Relaxed surfaces of Sr8O7 (P4/mmm)

Miller indices refer to the conventional cell with roughly a = 7.3 Å, c = 5.2 Å. A slab's termination, or an adsorbate's site, needn't be the most stable one. Unless it was free, the lattice is the bulk crystal's, which may come from another functional.

A (001) slab with Sr8O4 beyond the crystal's formula (32 O and 40 Sr atoms), relaxed in r2SCAN+rVV10:
72
Lattice="7.3432 0 0 0 14.6863 0 0 0 25.77" pbc="T T F"
Sr 1.828 5.278 7.609
Sr 5.516 5.278 7.609
Sr 1.828 9.408 7.609
Sr 5.516 9.408 7.609
Sr 1.904 1.834 7.706
Sr 5.439 1.834 7.706
Sr 1.904 12.852 7.706
Sr 5.439 12.852 7.706
O 3.672 3.609 7.831
O 3.672 11.077 7.831
O 3.672 0 7.902
O 0 3.617 7.858
O 0 11.07 7.858
O 1.846 5.477 10.235
O 5.497 5.477 10.235
Sr 0 7.343 10.185
O 1.846 9.209 10.235
O 5.497 9.209 10.235
Sr 0 0 10.334
Sr 3.672 0 10.349
O 1.836 1.823 10.299
O 5.507 1.823 10.299
Sr 0 3.648 10.315
Sr 3.672 3.662 10.297
Sr 3.672 7.343 10.285
Sr 0 11.038 10.315
Sr 3.672 11.024 10.297
O 1.836 12.863 10.299
O 5.507 12.863 10.299
O 3.672 7.343 12.816
Sr 1.877 1.882 12.917
Sr 5.466 1.882 12.917
O 0 3.672 12.885
O 3.672 3.672 12.885
Sr 1.877 5.462 12.853
Sr 5.466 5.462 12.853
Sr 1.877 9.225 12.853
Sr 5.466 9.225 12.853
O 0 11.015 12.885
O 3.672 11.015 12.885
Sr 1.877 12.805 12.917
Sr 5.466 12.805 12.917
O 3.672 0 12.954
Sr 0 7.343 15.436
Sr 3.672 7.343 15.421
Sr 3.672 0 15.485
O 1.846 1.866 15.534
O 5.497 1.866 15.534
Sr 0 3.695 15.455
Sr 3.672 3.681 15.473
O 1.836 5.52 15.471
O 5.507 5.52 15.471
O 1.836 9.166 15.471
O 5.507 9.166 15.471
Sr 0 10.991 15.455
Sr 3.672 11.005 15.473
O 1.846 12.821 15.534
O 5.497 12.821 15.534
Sr 0 0 15.585
O 0 3.726 17.912
O 3.672 3.734 17.939
O 3.672 7.343 17.868
O 0 10.96 17.912
O 3.672 10.952 17.939
Sr 1.904 5.509 18.064
Sr 5.439 5.509 18.064
Sr 1.904 9.177 18.064
Sr 5.439 9.177 18.064
Sr 1.828 2.065 18.161
Sr 5.516 2.065 18.161
Sr 1.828 12.621 18.161
Sr 5.516 12.621 18.161

A (001) slab with Sr4O3 beyond the crystal's formula (17 O and 20 Sr atoms), relaxed in r2SCAN+rVV10:
37
Lattice="7.3432 0 0 0 7.3432 0 0 0 25.77" pbc="T T F"
Sr 1.899 1.899 7.684
Sr 5.444 1.899 7.684
Sr 1.899 5.444 7.684
Sr 5.444 5.444 7.684
O 3.672 3.672 7.821
O 3.672 0 7.857
O 0 3.672 7.857
Sr 0 0 10.288
Sr 3.672 0 10.294
O 1.838 1.838 10.27
O 5.505 1.838 10.27
Sr 0 3.672 10.294
Sr 3.672 3.672 10.297
O 1.838 5.505 10.27
O 5.505 5.505 10.27
O 3.672 0 12.885
Sr 1.88 1.88 12.885
Sr 5.464 1.88 12.885
O 0 3.672 12.885
O 3.672 3.672 12.885
Sr 1.88 5.464 12.885
Sr 5.464 5.464 12.885
Sr 0 0 15.482
Sr 3.672 0 15.476
O 1.838 1.838 15.5
O 5.505 1.838 15.5
Sr 0 3.672 15.476
Sr 3.672 3.672 15.473
O 1.838 5.505 15.5
O 5.505 5.505 15.5
O 3.672 0 17.913
O 0 3.672 17.913
O 3.672 3.672 17.949
Sr 1.899 1.899 18.086
Sr 5.444 1.899 18.086
Sr 1.899 5.444 18.086
Sr 5.444 5.444 18.086

A (001) slab with Sr8O6 beyond the crystal's formula (34 O and 40 Sr atoms), relaxed in r2SCAN+rVV10:
74
Lattice="7.3432 0 0 0 14.6863 0 0 0 25.77" pbc="T T F"
Sr 0.124 7.199 7.374
Sr 7.335 0.028 7.501
Sr 3.586 11.118 7.543
Sr 3.692 3.633 7.637
Sr 3.678 0.022 7.733
Sr 0.004 3.62 7.734
Sr 3.636 7.248 7.689
Sr 0.06 11.111 7.687
O 1.848 1.83 7.838
O 5.51 1.827 7.84
O 1.866 5.481 7.801
O 5.528 5.462 7.796
O 1.876 9.176 7.792
O 5.497 12.848 7.828
O 1.835 12.853 7.826
Sr 1.865 9.217 10.224
O 3.668 0 10.297
Sr 1.886 1.874 10.289
Sr 5.465 1.882 10.29
O 0.01 3.667 10.283
O 3.679 3.671 10.264
Sr 1.89 5.442 10.282
Sr 5.481 5.473 10.25
O 3.68 7.345 10.255
O 3.667 11.015 10.264
O 7.33 11.02 10.268
Sr 1.884 12.815 10.295
Sr 5.458 12.807 10.265
Sr 5.437 9.243 10.359
Sr 3.685 0.008 12.895
Sr 7.331 0.006 12.892
O 1.843 1.839 12.896
O 5.498 1.845 12.896
Sr 0 3.672 12.885
Sr 3.672 3.672 12.885
O 1.845 5.498 12.874
O 5.5 5.504 12.874
Sr 0.012 7.337 12.878
Sr 3.658 7.335 12.875
O 1.841 9.188 12.876
O 5.499 9.188 12.855
Sr 0 11.015 12.885
Sr 3.672 11.015 12.885
O 1.844 12.841 12.915
O 5.502 12.841 12.894
Sr 1.906 12.787 15.411
O 3.664 -0.001 15.515
Sr 1.862 1.871 15.52
Sr 5.453 1.901 15.488
O 3.665 3.672 15.506
O 7.333 3.676 15.487
Sr 1.878 5.461 15.48
Sr 5.457 5.469 15.481
O 3.675 7.343 15.473
Sr 1.885 9.223 15.505
Sr 5.459 9.214 15.475
O 0.013 11.01 15.502
O 3.676 11.014 15.506
Sr 5.478 12.813 15.546
O 1.833 5.516 17.93
O 5.495 5.513 17.932
O 1.846 9.181 17.942
O 5.508 9.176 17.944
O 1.815 1.882 17.974
O 5.478 1.862 17.969
Sr 7.34 3.723 18.036
Sr 3.666 7.321 18.037
O 5.467 12.853 17.978
Sr 3.707 0.095 18.081
Sr 3.651 3.71 18.132
Sr 7.284 10.918 18.083
Sr 3.757 10.912 18.227
Sr 0.008 7.315 18.269
Sr 7.219 0.144 18.396

A (001) slab with Sr4O4 beyond the crystal's formula (18 O and 20 Sr atoms), relaxed in r2SCAN+rVV10:
38
Lattice="7.3432 0 0 0 7.3432 0 0 0 25.77" pbc="T T F"
Sr 0 0 7.509
Sr 3.672 0 7.735
Sr 0 3.672 7.735
Sr 3.672 3.672 7.65
O 1.839 1.839 7.827
O 5.504 1.839 7.827
O 1.839 5.504 7.827
O 5.504 5.504 7.827
O 3.672 0 10.285
Sr 1.883 1.883 10.276
Sr 5.46 1.883 10.276
O 0 3.672 10.285
O 3.672 3.672 10.273
Sr 1.883 5.46 10.276
Sr 5.46 5.46 10.276
Sr 0 0 12.885
Sr 3.672 0 12.885
O 1.838 1.838 12.885
O 5.505 1.838 12.885
Sr 0 3.672 12.885
Sr 3.672 3.672 12.885
O 1.838 5.505 12.885
O 5.505 5.505 12.885
O 3.672 0 15.485
Sr 1.883 1.883 15.494
Sr 5.46 1.883 15.494
O 0 3.672 15.485
O 3.672 3.672 15.497
Sr 1.883 5.46 15.494
Sr 5.46 5.46 15.494
O 1.839 1.839 17.943
O 5.504 1.839 17.943
O 1.839 5.504 17.943
O 5.504 5.504 17.943
Sr 3.672 0 18.035
Sr 0 3.672 18.035
Sr 3.672 3.672 18.12
Sr 0 0 18.261

A (001) slab with Sr4 beyond the crystal's formula (28 O and 36 Sr atoms), relaxed in r2SCAN+rVV10:
64
Lattice="7.3432 0 0 0 14.6863 0 0 0 25.77" pbc="T T F"
Sr 3.672 3.203 6.847
Sr 3.672 11.483 6.847
Sr 0 0 7.433
Sr 0 3.467 7.679
Sr 0 11.22 7.679
Sr 3.672 0 7.778
O 1.844 1.832 7.752
O 5.499 1.832 7.752
O 1.844 12.855 7.752
O 5.499 12.855 7.752
O 3.672 0 10.219
O 0 3.698 10.164
O 0 10.988 10.164
Sr 1.911 1.937 10.263
Sr 5.432 1.937 10.263
Sr 1.965 5.509 10.263
Sr 5.378 5.509 10.263
Sr 1.965 9.178 10.263
Sr 5.378 9.178 10.263
Sr 1.911 12.749 10.263
Sr 5.432 12.749 10.263
O 3.672 3.7 10.444
O 3.672 10.986 10.444
O 3.672 7.343 10.544
Sr 3.672 0 12.812
Sr 0 0 12.859
O 1.812 1.844 12.907
O 5.531 1.844 12.907
Sr 0 3.672 12.885
Sr 3.672 3.672 12.885
O 1.812 5.5 12.863
O 5.531 5.5 12.863
Sr 0 7.343 12.911
O 1.812 9.187 12.863
O 5.531 9.187 12.863
Sr 0 11.015 12.885
Sr 3.672 11.015 12.885
O 1.812 12.843 12.907
O 5.531 12.843 12.907
Sr 3.672 7.343 12.958
O 3.672 0 15.226
O 3.672 3.643 15.326
O 3.672 11.044 15.326
Sr 1.965 1.834 15.507
Sr 5.378 1.834 15.507
Sr 1.911 5.406 15.507
Sr 5.432 5.406 15.507
Sr 1.911 9.28 15.507
Sr 5.432 9.28 15.507
Sr 1.965 12.852 15.507
Sr 5.378 12.852 15.507
O 0 3.645 15.606
O 3.672 7.343 15.551
O 0 11.042 15.606
O 1.844 5.511 18.018
O 5.499 5.511 18.018
Sr 3.672 7.343 17.992
O 1.844 9.175 18.018
O 5.499 9.175 18.018
Sr 0 3.876 18.091
Sr 0 10.81 18.091
Sr 0 7.343 18.337
Sr 3.672 4.14 18.923
Sr 3.672 10.546 18.923

A (001) slab with Sr4O2 beyond the crystal's formula (16 O and 20 Sr atoms), relaxed in r2SCAN+rVV10:
36
Lattice="7.3432 0 0 0 7.3432 0 0 0 25.77" pbc="T T F"
Sr 0.11 0.11 7.384
Sr 3.614 3.614 7.537
Sr 3.64 0.062 7.697
Sr 0.062 3.64 7.697
O 1.852 1.852 7.8
O 5.518 1.877 7.798
O 1.877 5.518 7.798
Sr 5.479 1.868 10.24
Sr 1.868 5.479 10.24
Sr 1.889 1.889 10.3
O 3.672 3.672 10.259
O 7.342 3.673 10.269
O 3.673 7.342 10.269
Sr 5.443 5.443 10.367
Sr 0 0 12.885
Sr 3.672 0 12.885
O 1.849 1.849 12.903
O 5.498 1.845 12.885
Sr 0 3.672 12.885
Sr 3.672 3.672 12.885
O 1.845 5.498 12.885
O 5.495 5.495 12.867
Sr 1.9 1.9 15.403
O 3.671 0.001 15.5
Sr 5.475 1.864 15.53
O 0.001 3.671 15.5
O 3.671 3.671 15.511
Sr 1.864 5.475 15.53
Sr 5.454 5.454 15.47
O 5.466 1.825 17.972
O 1.825 5.466 17.972
O 5.491 5.491 17.97
Sr 7.281 3.703 18.073
Sr 3.703 7.281 18.073
Sr 3.73 3.73 18.233
Sr 7.233 7.233 18.386
